Relaxed structures: Pa-3 PtP2(100) on F-43m CdS(100)

1 cell of PtP2(100) on 2 of CdS(100), with [001] along [001]; the film is strained by +2.6% and +2.6% in the plane and −0.8% along its normal. The learned potential PET-MAD placed the film on the substrate, for up to three pairs of terminations. DFT then relaxed up to 6 Å on each side of the interface, with the rest of the substrate held and the rest of the film rigid, and the same atoms of each slab alone.

The interface (16 Cd, 32 P, 16 Pt and 16 S atoms), relaxed in r2SCAN+rVV10:
80
Lattice="4.1451 4.1451 0 -4.1451 4.1451 0 0 0 60.48" pbc="T T F"
S 1.972 4.136 7.589
Cd 2.097 2.537 9.348
Cd 2.101 5.748 9.336
S 0.016 6.221 10.747
S 0.008 2.068 10.751
Cd -4.126 4.144 12.224
Cd -0.021 4.146 12.219
S -2.072 4.145 13.677
S 2.072 4.145 13.677
Cd -2.072 2.072 15.143
Cd 2.073 2.073 15.143
S 0 2.072 16.608
S 0 6.218 16.608
Cd 0 0 18.074
Cd 0 4.145 18.074
S -2.072 4.145 19.539
S 2.072 4.145 19.539
Cd -2.072 2.072 21.005
Cd 2.072 2.072 21.005
S 0 2.072 22.47
S 0 6.218 22.47
Cd 0 0 23.936
Cd 0 4.145 23.936
S -2.072 4.145 25.401
S 2.072 4.145 25.401
Cd -1.912 6.19 26.845
Cd 1.99 6.256 26.867
S 0.036 1.94 28.127
S 0.018 6.292 28.48
Cd 0.436 3.973 29.513
Cd 3.756 4.421 30.027
S -2 4.116 30.459
P 1.088 3.911 31.994
P -2.03 2.931 32.171
Pt 3.116 5.005 32.606
Pt -1.009 4.964 32.734
P 0.092 7.103 33.118
P 1.055 2.022 33.162
P 2.194 5.04 34.845
P -1.02 4.121 34.888
Pt 1.034 2.97 35.437
Pt 1.036 7.109 35.432
P -0.117 0.895 36.045
P -1.036 5.98 36.052
P -2.196 2.967 37.656
P 1.033 3.881 37.659
Pt -1.037 5.039 38.27
Pt 3.108 5.04 38.272
P 1.037 2.052 38.884
P 0.121 7.111 38.883
P -1.034 4.124 40.49
P 2.194 5.04 40.492
Pt 1.035 2.966 41.105
Pt 1.036 7.113 41.103
P -0.124 0.894 41.719
P -1.039 5.953 41.716
P -2.196 2.967 43.325
P 1.033 3.881 43.327
Pt -1.037 5.039 43.938
Pt 3.108 5.04 43.94
P 1.037 2.052 44.552
P 0.121 7.111 44.551
P -1.034 4.124 46.158
P 2.194 5.04 46.16
Pt 1.035 2.966 46.773
Pt 1.036 7.113 46.771
P -0.124 0.894 47.387
P -1.039 5.953 47.384
P -2.179 2.967 48.997
P 1.033 3.9 48.997
Pt -1.036 5.035 49.588
Pt 3.101 5.043 49.589
P 1.034 2.037 50.165
P 0.103 7.113 50.165
P -1.012 4.129 51.934
P 2.192 5.066 51.937
Pt 1.083 2.937 52.305
Pt 1.005 7.165 52.303
P 0.035 0.928 52.923
P -1.006 6.114 52.929

The strained slab of Pa-3 PtP2(100) alone (32 P and 16 Pt atoms), relaxed in r2SCAN+rVV10:
48
Lattice="4.1451 4.1451 0 -4.1451 4.1451 0 0 0 34.56" pbc="T T F"
P -1.927 3.083 6.857
P 1.188 4.112 6.856
Pt -0.956 1.014 7.522
Pt -0.881 5.085 7.522
P 1.165 2.141 7.892
P 0.245 7.205 7.891
P -0.998 4.116 9.599
P 2.22 5.041 9.6
Pt 1.087 2.964 10.192
Pt 1.07 7.127 10.19
P -0.071 0.896 10.796
P -0.999 5.97 10.795
P -2.162 2.963 12.415
P 1.066 3.877 12.418
Pt -1.004 5.035 13.029
Pt 3.141 5.036 13.031
P 1.071 2.048 13.643
P 0.155 7.107 13.642
P -1 4.12 15.249
P 2.227 5.035 15.25
Pt 1.068 2.962 15.864
Pt 1.07 7.109 15.862
P -0.09 0.89 16.478
P -1.005 5.949 16.475
P -2.162 2.963 18.083
P 1.066 3.877 18.086
Pt -1.004 5.035 18.697
Pt 3.141 5.036 18.699
P 1.071 2.048 19.311
P 0.155 7.107 19.31
P -1 4.12 20.917
P 2.227 5.035 20.919
Pt 1.068 2.962 21.532
Pt 1.07 7.109 21.53
P -0.09 0.89 22.146
P -1.005 5.949 22.143
P -2.146 2.963 23.756
P 1.066 3.896 23.756
Pt -1.003 5.031 24.347
Pt 3.134 5.038 24.348
P 1.067 2.033 24.924
P 0.136 7.109 24.924
P -0.978 4.125 26.693
P 2.225 5.062 26.696
Pt 1.116 2.933 27.063
Pt 1.038 7.161 27.062
P 0.069 0.924 27.682
P -0.973 6.11 27.688

The interface (16 Cd, 32 P, 16 Pt and 16 S atoms), relaxed in r2SCAN+rVV10:
80
Lattice="4.1451 4.1451 0 -4.1451 4.1451 0 0 0 57.6" pbc="T T F"
Cd 0.002 8.282 6.915
S -1.817 4.143 7.116
S 1.823 4.144 7.119
Cd -2.072 2.071 8.609
Cd -2.072 6.214 8.607
S 0.001 2.061 10.092
S 0 6.23 10.092
Cd 0 0 11.541
Cd 0 4.145 11.541
S -2.072 4.145 13.007
S 2.072 4.145 13.007
Cd -2.072 2.072 14.473
Cd 2.073 2.073 14.473
S 0 2.072 15.938
S 0 6.218 15.938
Cd 0 0 17.404
Cd 0 4.145 17.404
S -2.072 4.145 18.869
S 2.072 4.145 18.869
Cd -2.072 2.072 20.335
Cd 2.072 2.072 20.335
S 0 2.072 21.8
S 0 6.218 21.8
Cd 0 0 23.266
Cd 0 4.145 23.266
S 2.055 4.178 24.718
S -2.057 4.128 24.761
Cd 1.973 2.13 26.159
Cd 2.017 6.19 26.253
S 0.009 1.652 27.63
S -0.099 6.394 27.641
Cd -0.64 4.023 28.332
P -0.257 7.051 29.828
P 0.769 1.835 29.883
Pt -2.35 3.932 30.407
Pt 1.812 3.886 30.389
P -1.241 1.819 30.884
P -0.247 5.056 30.923
P 1.77 2.908 32.624
P -3.313 3.868 32.635
Pt -0.317 1.776 33.21
Pt -0.304 5.926 33.215
P -1.461 3.849 33.816
P 1.761 4.759 33.808
P 0.594 1.767 35.425
P -0.323 6.826 35.428
Pt -2.393 3.84 36.041
Pt 1.752 3.839 36.039
P -1.234 1.766 36.652
P -0.318 4.997 36.653
P 1.756 2.924 38.259
P -3.307 3.839 38.261
Pt -0.319 1.768 38.872
Pt -0.321 5.911 38.874
P -1.479 3.839 39.488
P 1.751 4.753 39.485
P 0.594 1.767 41.094
P -0.323 6.826 41.096
Pt -2.393 3.84 41.71
Pt 1.752 3.839 41.707
P -1.234 1.766 42.32
P -0.318 4.997 42.322
P 1.756 2.924 43.927
P -3.307 3.839 43.929
Pt -0.319 1.768 44.54
Pt -0.321 5.911 44.542
P -1.479 3.839 45.156
P 1.751 4.753 45.153
P 0.611 1.767 46.766
P -0.323 6.845 46.766
Pt -2.4 3.842 47.358
Pt 1.754 3.835 47.357
P -1.253 1.768 47.934
P -0.321 4.982 47.934
P 1.778 2.929 49.703
P -3.309 3.866 49.706
Pt -0.351 1.82 50.072
Pt -0.272 5.882 50.074
P -1.32 3.873 50.692
P 1.783 4.914 50.698
